Relaxed structures: I4/mcm Ta2Si(112) on Pm-3m YPd3(111)

2 cells of Ta2Si(112) on 3 of YPd3(111), with [3-1-1] along [1-21]; the film is strained by −0.5% and −0.5% in the plane and +0.5% along its normal. The learned potential PET-MAD placed the film on the substrate, for up to three pairs of terminations. DFT then relaxed up to 6 Å on each side of the interface, with the rest of the substrate held and the rest of the film rigid, and the same atoms of each slab alone.

The interface (45 Pd, 24 Si, 48 Ta and 15 Y atoms), relaxed in r2SCAN+rVV10:
132
Lattice="0 10.0012 0 -8.6613 -5.0006 0 0 0 38.4" pbc="T T F"
Y -2.886 -1.659 7.659
Y -5.773 3.341 7.659
Y 0.001 3.341 7.659
Pd -7.221 -4.163 7.768
Pd -5.776 -1.663 7.768
Pd -7.223 0.841 7.768
Pd -4.334 0.837 7.768
Pd -1.449 0.841 7.768
Pd -2.888 3.338 7.768
Pd -4.336 5.841 7.768
Pd -1.446 5.838 7.768
Pd -0.001 8.339 7.768
Pd -7.231 -2.491 10.049
Pd -4.321 -2.489 10.049
Pd -2.891 -0.01 10.049
Pd -7.208 2.512 10.049
Pd -4.343 2.51 10.049
Pd -1.433 2.512 10.049
Pd -5.778 4.99 10.049
Pd -0.003 4.99 10.049
Pd -1.456 7.51 10.049
Y -5.779 0.002 10.068
Y -0.005 0.002 10.068
Y -2.892 5.003 10.068
Y -5.774 -3.334 12.405
Pd -7.218 -0.833 12.405
Pd -4.331 -0.833 12.405
Pd -1.444 -0.833 12.405
Pd -5.774 1.667 12.405
Y -2.887 1.667 12.405
Pd 0 1.667 12.405
Pd -7.218 4.167 12.405
Pd -4.331 4.167 12.405
Pd -1.444 4.167 12.405
Pd -2.887 6.667 12.405
Y 0 6.668 12.405
Pd -4.29 5.779 14.623
Pd -5.794 -1.619 14.672
Pd -7.204 0.834 14.717
Y -0.009 3.232 14.712
Pd -1.478 5.881 14.68
Pd -4.297 0.836 14.792
Pd -8.656 3.331 14.819
Y -5.748 3.306 14.82
Pd -2.875 3.292 14.793
Pd -7.164 5.823 14.803
Y -2.896 -1.669 14.866
Pd -1.445 0.811 14.858
Pd -0.117 5.013 16.778
Pd -5.04 7.022 16.839
Y -5.745 -0.063 17.016
Y -2.937 5.081 16.951
Y -8.511 5.029 17.084
Pd -2.837 0.068 17.231
Pd -7.315 2.305 17.175
Pd -4.27 2.398 17.341
Pd -1.517 2.535 17.349
Pd -1.411 7.561 17.54
Pd -7.456 -2.233 17.558
Pd -5.83 4.626 17.603
Ta -3.889 -2.134 18.916
Ta -8.278 0.328 19.194
Si -6.168 -3.477 19.314
Si -4.054 0.416 19.401
Si -8.412 2.891 19.402
Si -1.87 4.002 19.455
Ta -5.899 2.242 19.568
Ta -1.58 -0.266 19.663
Ta -0.139 2.104 19.723
Ta -4.399 4.595 19.763
Ta -6.144 -0.952 20.293
Ta -1.921 6.537 20.302
Ta -7.26 4.692 20.923
Ta -2.917 2.177 20.967
Ta -3.337 -0.941 21.724
Si -5.111 0.957 21.724
Ta -7.663 1.57 21.734
Ta -0.398 4.082 21.75
Ta -4.731 6.577 21.725
Si -0.774 8.438 21.74
Si -7.24 -2.828 21.754
Si -2.912 4.666 21.807
Ta -0.806 0.962 22.465
Ta -5.152 3.473 22.454
Ta -6.168 -0.947 23.223
Ta -1.842 6.561 23.238
Si -8.354 -2.187 23.94
Si -1.868 -0.933 23.926
Ta -3.656 0.959 23.932
Si -6.197 1.568 23.927
Ta -2.228 3.405 23.949
Ta -7.983 3.464 23.942
Si -4.032 5.317 23.938
Ta -6.568 5.911 23.933
Ta -4.059 -2.147 24.669
Ta -8.39 0.354 24.669
Ta -0.777 0.919 25.421
Ta -5.108 3.42 25.421
Ta -6.882 -2.123 26.113
Si -2.951 -0.312 26.13
Ta -5.511 0.249 26.115
Si -7.282 2.188 26.13
Si -0.785 3.443 26.123
Ta -2.551 5.378 26.113
Si -5.115 5.944 26.123
Ta -1.18 7.75 26.115
Ta -2.991 2.216 26.802
Ta -7.322 4.716 26.802
Ta -3.946 -2.237 27.593
Ta -8.277 0.263 27.593
Si -6.199 -3.415 28.276
Ta -1.469 -0.3 28.299
Si -4.048 0.306 28.274
Ta -5.8 2.2 28.299
Ta -0.057 2.15 28.302
Si -8.378 2.806 28.274
Si -1.868 4.086 28.276
Ta -4.388 4.65 28.302
Ta -6.195 -0.935 29.133
Ta -1.864 6.566 29.133
Ta -2.891 2.155 29.703
Ta -7.221 4.655 29.703
Ta -3.183 -1.043 30.304
Ta -7.513 1.457 30.304
Ta -0.257 4.013 30.301
Ta -4.588 6.514 30.301
Si -7.149 -2.853 30.684
Si -5.018 0.849 30.69
Si -2.819 4.648 30.684
Si -0.687 8.349 30.69
Ta -0.758 0.927 30.826
Ta -5.088 3.427 30.826

The strained slab of I4/mcm Ta2Si(112) alone (24 Si and 48 Ta atoms), relaxed in r2SCAN+rVV10:
72
Lattice="0 10.0012 0 -8.6613 -5.0006 0 0 0 25.6" pbc="T T F"
Ta -3.923 -2.26 7.029
Ta -8.254 0.241 7.029
Si -6.183 -3.485 7.115
Si -3.99 0.31 7.112
Si -8.321 2.811 7.112
Si -1.852 4.016 7.114
Ta -1.494 -0.277 7.472
Ta -0.097 2.146 7.476
Ta -5.825 2.223 7.472
Ta -4.428 4.646 7.476
Ta -6.114 -0.994 8.055
Ta -1.784 6.507 8.055
Ta -2.856 2.125 8.65
Ta -7.186 4.625 8.65
Si -7.209 -2.885 9.515
Ta -3.253 -0.988 9.507
Si -5.022 0.898 9.515
Ta -7.584 1.513 9.507
Ta -0.36 4.028 9.51
Si -2.878 4.616 9.515
Ta -4.691 6.528 9.51
Si -0.691 8.399 9.515
Ta -0.775 0.924 10.223
Ta -5.106 3.424 10.223
Ta -6.106 -1.002 10.987
Ta -1.776 6.499 10.987
Si -8.298 -2.237 11.701
Si -1.792 -0.988 11.695
Ta -3.576 0.909 11.707
Si -6.123 1.512 11.695
Ta -7.907 3.41 11.707
Ta -2.173 3.359 11.703
Si -3.967 5.264 11.701
Ta -6.504 5.86 11.703
Ta -3.993 -2.199 12.43
Ta -8.324 0.302 12.43
Ta -0.712 0.867 13.182
Ta -5.042 3.368 13.182
Ta -6.816 -2.175 13.875
Si -2.886 -0.364 13.891
Ta -5.445 0.197 13.876
Si -7.216 2.137 13.891
Si -0.719 3.391 13.884
Ta -2.486 5.326 13.875
Si -5.05 5.892 13.884
Ta -1.114 7.698 13.876
Ta -2.926 2.164 14.563
Ta -7.256 4.664 14.563
Ta -8.211 0.212 15.354
Ta -3.88 7.712 15.354
Si -6.133 -3.467 16.037
Si -3.982 0.254 16.036
Si -8.312 2.754 16.036
Si -1.802 4.034 16.037
Ta -8.653 -2.902 16.063
Ta -1.403 -0.352 16.061
Ta -5.734 2.148 16.061
Ta -4.322 4.598 16.063
Ta -6.129 -0.987 16.894
Ta -1.798 6.514 16.894
Ta -2.825 2.103 17.465
Ta -7.155 4.603 17.465
Ta -3.117 -1.095 18.065
Ta -7.448 1.405 18.065
Ta -0.192 3.962 18.062
Ta -4.522 6.462 18.062
Si -7.084 -2.905 18.445
Si -2.753 4.596 18.445
Si -4.952 0.797 18.451
Si -0.622 8.297 18.451
Ta -0.692 0.875 18.587
Ta -5.022 3.375 18.587

The interface (45 Pd, 24 Si, 48 Ta and 15 Y atoms), relaxed in r2SCAN+rVV10:
132
Lattice="0 10.0012 0 -8.6613 -5.0006 0 0 0 38.4" pbc="T T F"
Y -2.886 -1.659 7.373
Y -5.773 3.341 7.373
Y 0.001 3.341 7.373
Pd -7.221 -4.163 7.482
Pd -5.776 -1.663 7.482
Pd -7.223 0.841 7.482
Pd -4.334 0.837 7.482
Pd -1.449 0.841 7.482
Pd -2.888 3.338 7.482
Pd -4.336 5.841 7.482
Pd -1.446 5.838 7.482
Pd -0.001 8.339 7.482
Pd -7.231 -2.491 9.763
Pd -4.321 -2.489 9.762
Y -5.779 0.002 9.782
Pd -2.891 -0.01 9.763
Y -0.005 0.002 9.782
Pd -7.208 2.512 9.762
Pd -4.343 2.51 9.763
Pd -1.433 2.512 9.762
Pd -5.778 4.99 9.763
Y -2.892 5.003 9.782
Pd -0.003 4.99 9.763
Pd -1.456 7.51 9.763
Y -5.774 -3.334 12.119
Pd -7.218 -0.833 12.119
Pd -4.331 -0.833 12.119
Pd -1.444 -0.833 12.119
Pd -5.774 1.667 12.119
Y -2.887 1.667 12.119
Pd 0 1.667 12.119
Pd -7.218 4.167 12.119
Pd -4.331 4.167 12.119
Pd -1.444 4.167 12.119
Pd -2.887 6.667 12.119
Y 0 6.668 12.119
Pd -5.75 -1.733 14.448
Pd -7.248 0.842 14.415
Pd -4.298 0.861 14.42
Pd -1.48 0.861 14.421
Pd -7.187 5.846 14.418
Pd -0.031 8.268 14.449
Y -2.89 -1.657 14.533
Y -5.751 3.336 14.466
Y -0.029 3.336 14.465
Pd -4.288 5.823 14.545
Pd -1.488 5.824 14.544
Pd -2.891 3.313 14.607
Y -5.767 0.011 16.502
Y -0.009 0.012 16.501
Pd -8.623 0.036 16.806
Pd -5.819 5.033 16.813
Pd -7.135 -2.477 16.883
Pd -7.306 2.522 16.878
Pd -4.258 2.335 17.003
Pd -1.528 2.327 16.997
Y -2.888 4.893 17.008
Pd -4.319 7.451 17.013
Pd -1.468 7.456 17.019
Pd -2.888 -0.277 18.369
Si -5.002 5.958 18.918
Si -0.774 5.957 18.915
Ta -8.598 -1.55 19.035
Si -4.903 0.955 19
Si -0.873 0.96 18.994
Ta -5.842 3.444 19.042
Ta -5.837 -1.541 19.157
Ta -8.602 3.461 19.152
Ta -2.89 7.369 19.695
Ta -2.888 2.462 19.751
Ta -7.239 -4.084 20.29
Ta -7.203 0.922 20.292
Si -5.047 -2.872 21.175
Ta -4.289 -0.363 21.23
Ta -1.482 -0.359 21.227
Si -5.062 2.146 21.16
Si -0.709 2.151 21.155
Ta -4.305 4.64 21.151
Ta -1.471 4.642 21.151
Si -0.729 7.13 21.17
Ta -7.212 -1.513 21.854
Ta -7.219 3.484 21.852
Ta -2.888 2.149 22.628
Ta -2.886 7.142 22.654
Ta -8.636 -4.091 23.324
Ta -8.621 0.906 23.32
Ta -5.795 0.912 23.338
Si -5.053 3.412 23.34
Si -0.716 3.414 23.348
Ta -5.813 5.905 23.334
Si -5.061 -1.602 23.354
Si -0.708 8.402 23.362
Ta -2.899 -0.305 24.07
Ta -2.899 4.695 24.07
Ta -7.195 -1.615 24.823
Ta -7.195 3.386 24.823
Si -5.05 -0.319 25.549
Si -0.712 -0.34 25.533
Ta -4.29 2.191 25.542
Ta -1.468 2.152 25.54
Si -5.05 4.681 25.549
Si -0.712 4.66 25.533
Ta -4.29 7.192 25.542
Ta -1.468 7.152 25.54
Ta -7.217 -4.033 26.209
Ta -7.217 0.967 26.209
Ta -2.88 -0.418 27.03
Ta -2.88 4.583 27.03
Ta -8.624 -1.629 27.714
Ta -5.796 -1.624 27.712
Si -5.016 0.901 27.719
Si -0.745 0.895 27.72
Ta -8.624 3.372 27.714
Ta -5.796 3.376 27.712
Si -5.016 5.901 27.719
Si -0.745 5.896 27.72
Ta -2.882 2.202 28.45
Ta -2.882 7.202 28.45
Ta -7.211 -4.134 29.065
Ta -7.211 0.866 29.065
Ta -4.277 -0.441 29.869
Ta -1.486 -0.447 29.867
Ta -4.277 4.559 29.869
Ta -1.486 4.554 29.867
Si -5.137 -2.935 30.06
Si -5.137 2.066 30.06
Si -0.625 2.058 30.065
Si -0.625 7.059 30.065
Ta -7.215 -1.454 30.266
Ta -7.215 3.547 30.266
Ta -2.881 2.205 31.095
Ta -2.881 7.205 31.095

The strained slab of I4/mcm Ta2Si(112) alone (24 Si and 48 Ta atoms), relaxed in r2SCAN+rVV10:
72
Lattice="0 10.0012 0 -8.6613 -5.0006 0 0 0 25.6" pbc="T T F"
Si -5.003 0.941 6.675
Si -0.79 0.932 6.661
Si -5.003 5.942 6.675
Si -0.79 5.933 6.661
Ta -8.584 -1.575 6.947
Ta -8.584 3.426 6.947
Ta -5.88 -1.565 6.968
Ta -5.88 3.435 6.968
Ta -2.893 2.23 7.613
Ta -2.893 7.231 7.613
Ta -7.231 -4.147 8.064
Ta -7.231 0.853 8.064
Ta -4.309 -0.464 8.923
Ta -1.467 -0.452 8.916
Ta -4.309 4.537 8.923
Ta -1.467 4.549 8.916
Si -5.081 2.032 8.965
Si -0.702 2.043 8.961
Si -5.081 7.032 8.965
Si -0.702 7.044 8.961
Ta -7.217 -1.579 9.662
Ta -7.217 3.421 9.662
Ta -2.892 2.051 10.417
Ta -2.892 7.051 10.417
Ta -8.643 -4.169 11.12
Si -5.054 -1.673 11.128
Ta -8.643 0.832 11.12
Ta -5.809 0.829 11.124
Si -5.054 3.328 11.128
Si -0.728 3.335 11.132
Ta -5.809 5.829 11.124
Si -0.728 8.336 11.132
Ta -2.906 -0.391 11.851
Ta -2.906 4.61 11.851
Ta -7.203 -1.7 12.604
Ta -7.203 3.301 12.604
Si -5.058 -0.405 13.33
Ta -4.298 2.106 13.323
Ta -1.476 2.066 13.321
Si -5.058 4.596 13.33
Si -0.72 4.575 13.314
Ta -4.298 7.106 13.323
Ta -1.476 7.067 13.321
Si -0.72 9.575 13.314
Ta -7.225 -4.119 13.99
Ta -7.225 0.882 13.99
Ta -2.888 -0.503 14.811
Ta -2.888 4.497 14.811
Ta -8.632 -1.714 15.495
Ta -5.804 -1.71 15.494
Si -5.024 0.815 15.5
Si -0.753 0.81 15.502
Ta -8.632 3.286 15.495
Ta -5.804 3.291 15.494
Si -5.024 5.816 15.5
Si -0.753 5.81 15.502
Ta -2.89 2.116 16.231
Ta -2.89 7.117 16.231
Ta -7.219 0.781 16.846
Ta -7.219 5.781 16.846
Ta -1.494 -0.532 17.648
Ta -1.494 4.468 17.648
Ta -4.285 -0.527 17.65
Ta -4.285 4.474 17.65
Si -5.145 1.98 17.841
Si -0.633 1.973 17.847
Si -5.145 6.981 17.841
Si -0.633 6.973 17.847
Ta -7.223 -1.539 18.047
Ta -7.223 3.461 18.047
Ta -2.889 2.119 18.876
Ta -2.889 7.12 18.876

The interface (45 Pd, 24 Si, 48 Ta and 15 Y atoms), relaxed in r2SCAN+rVV10:
132
Lattice="0 10.0012 0 -8.6613 -5.0006 0 0 0 38.4" pbc="T T F"
Y -2.886 -1.659 7.551
Y -5.773 3.341 7.551
Y 0.001 3.341 7.551
Pd -7.221 -4.163 7.66
Pd -5.776 -1.663 7.66
Pd -7.223 0.841 7.66
Pd -4.334 0.837 7.66
Pd -1.449 0.841 7.66
Pd -2.888 3.338 7.66
Pd -4.336 5.841 7.66
Pd -1.446 5.838 7.66
Pd -0.001 8.339 7.66
Pd -7.231 -2.491 9.941
Pd -4.321 -2.489 9.941
Pd -2.891 -0.01 9.941
Pd -7.208 2.512 9.941
Pd -4.343 2.51 9.941
Pd -1.433 2.512 9.941
Pd -5.778 4.99 9.941
Pd -0.003 4.99 9.941
Pd -1.456 7.51 9.941
Y -5.779 0.002 9.96
Y -0.005 0.002 9.96
Y -2.892 5.003 9.96
Y -5.774 -3.334 12.297
Pd -7.218 -0.833 12.297
Pd -4.331 -0.833 12.297
Pd -1.444 -0.833 12.297
Pd -5.774 1.667 12.297
Y -2.887 1.667 12.297
Pd 0 1.667 12.297
Pd -7.218 4.167 12.297
Pd -4.331 4.167 12.297
Pd -1.444 4.167 12.297
Pd -2.887 6.667 12.297
Y 0 6.668 12.297
Pd -5.777 -1.664 14.62
Y -8.654 -1.585 14.556
Y -2.893 -1.586 14.553
Pd -1.391 0.773 14.611
Pd -7.225 0.87 14.646
Pd -4.333 0.866 14.645
Pd -1.504 5.774 14.607
Pd -8.651 3.3 14.694
Pd -2.904 3.298 14.693
Pd -7.228 5.778 14.711
Pd -4.328 5.777 14.708
Y -5.776 3.338 14.772
Pd -7.355 -2.488 16.827
Pd -1.333 2.289 16.768
Pd -1.563 7.28 16.775
Pd -4.2 7.521 16.816
Y -5.781 0.071 16.872
Pd -7.661 2.043 17.198
Pd -3.901 2.048 17.188
Y -2.894 4.755 17.162
Pd -5.776 5.382 17.192
Y -0.001 9.751 17.168
Pd -2.767 -0.426 18.041
Pd -0.13 4.569 18.049
Ta -5.782 3.227 18.547
Ta -5.772 -2.189 18.757
Ta -1.475 1.954 19.279
Ta -1.393 6.948 19.295
Si -3.548 -1.754 19.924
Si -7.995 -1.733 19.929
Ta -7.192 0.831 19.947
Si -7.976 3.303 19.87
Si -3.582 3.275 19.858
Ta -4.363 0.792 19.953
Ta -7.214 5.776 19.989
Ta -4.342 5.754 19.986
Ta -1.415 -0.412 20.697
Ta -1.496 4.578 20.693
Ta -5.783 3.176 21.417
Ta -5.778 -1.79 21.468
Si -7.942 -0.502 22.112
Si -3.609 -0.513 22.121
Ta -2.877 2.005 22.125
Si -7.917 4.495 22.14
Si -3.639 4.485 22.143
Ta -0.014 7.014 22.143
Ta -0.033 1.998 22.175
Ta -2.856 6.992 22.166
Ta -5.772 0.771 22.859
Ta -5.772 5.772 22.87
Ta -1.437 -0.539 23.606
Ta -1.441 4.459 23.604
Si -7.941 -4.248 24.35
Ta -4.359 -1.777 24.34
Ta -7.181 -1.738 24.343
Si -3.603 0.731 24.334
Si -7.941 0.752 24.35
Ta -4.359 3.223 24.34
Ta -7.181 3.263 24.343
Si -3.603 5.732 24.334
Ta -1.459 2.023 25.062
Ta -1.459 7.024 25.062
Ta -5.756 0.714 25.815
Ta -5.756 5.715 25.815
Si -7.926 -3.018 26.509
Ta -2.82 -0.522 26.514
Si -7.926 1.982 26.509
Si -3.614 1.981 26.518
Ta -2.82 4.478 26.514
Ta -0.058 4.48 26.513
Si -3.614 6.981 26.518
Ta -0.058 9.481 26.513
Ta -5.772 -1.715 27.229
Ta -5.772 3.285 27.229
Ta -1.438 1.869 27.945
Ta -1.438 6.869 27.945
Si -7.967 -1.762 28.663
Si -3.575 -1.762 28.664
Ta -7.181 0.723 28.698
Ta -4.356 0.724 28.7
Si -7.967 3.238 28.663
Si -3.575 3.238 28.664
Ta -7.181 5.724 28.698
Ta -4.356 5.724 28.7
Ta -1.44 -0.543 29.5
Ta -1.44 4.458 29.5
Ta -5.771 -1.942 30.037
Ta -5.771 3.059 30.037
Ta -2.779 1.835 30.666
Ta -0.101 1.832 30.665
Ta -2.779 6.836 30.666
Ta -0.101 6.832 30.665
Si -7.885 -0.676 30.935
Si -3.655 -0.674 30.936
Si -7.885 4.325 30.935
Si -3.655 4.326 30.936

The strained slab of I4/mcm Ta2Si(112) alone (24 Si and 48 Ta atoms), relaxed in r2SCAN+rVV10:
72
Lattice="0 10.0012 0 -8.6613 -5.0006 0 0 0 25.6" pbc="T T F"
Ta -5.779 -1.915 6.7
Ta -5.779 3.098 6.701
Ta -1.439 1.793 7.539
Ta -1.439 6.793 7.539
Si -3.537 -1.761 7.727
Si -8.018 -1.743 7.733
Si -3.536 3.239 7.726
Si -8.019 3.257 7.732
Ta -4.374 0.737 7.899
Ta -7.188 0.756 7.9
Ta -4.374 5.736 7.899
Ta -7.188 5.755 7.9
Ta -1.45 -0.567 8.672
Ta -1.45 4.434 8.672
Ta -5.777 -1.887 9.346
Ta -5.777 3.113 9.345
Si -7.909 -0.554 10.06
Si -3.65 -0.555 10.066
Ta -2.877 1.967 10.085
Ta -0.022 1.965 10.096
Si -7.909 4.446 10.06
Si -3.65 4.445 10.066
Ta -2.877 6.967 10.085
Ta -0.022 6.965 10.095
Ta -5.78 0.718 10.809
Ta -5.78 5.718 10.808
Ta -1.443 -0.611 11.536
Ta -1.443 4.389 11.537
Si -7.949 -4.313 12.29
Ta -7.189 -1.803 12.283
Ta -4.367 -1.842 12.281
Si -7.949 0.687 12.29
Si -3.611 0.666 12.274
Ta -7.189 3.198 12.283
Ta -4.367 3.158 12.281
Si -3.611 5.667 12.274
Ta -1.467 1.958 13.003
Ta -1.467 6.959 13.003
Ta -5.763 0.649 13.755
Ta -5.763 5.65 13.755
Si -7.934 -3.084 14.45
Si -7.934 1.917 14.45
Ta -2.827 -0.587 14.455
Si -3.621 1.916 14.458
Ta -2.827 4.413 14.455
Ta -0.066 4.415 14.453
Si -3.621 6.916 14.458
Ta -0.066 9.415 14.453
Ta -5.78 -1.78 15.17
Ta -5.78 3.22 15.17
Ta -1.446 1.804 15.885
Ta -1.446 6.804 15.885
Si -7.975 -1.828 16.603
Si -3.583 -1.827 16.605
Ta -7.189 0.658 16.638
Ta -4.364 0.658 16.64
Si -7.975 3.173 16.603
Si -3.583 3.173 16.605
Ta -7.189 5.659 16.638
Ta -4.364 5.659 16.64
Ta -1.448 -0.608 17.44
Ta -1.448 4.393 17.44
Ta -5.779 -2.007 17.978
Ta -5.779 2.994 17.978
Ta -2.787 1.77 18.607
Ta -0.108 1.767 18.606
Ta -2.787 6.771 18.607
Ta -0.108 6.767 18.606
Si -7.892 -0.741 18.876
Si -3.663 -0.739 18.876
Si -7.892 4.26 18.876
Si -3.663 4.261 18.876
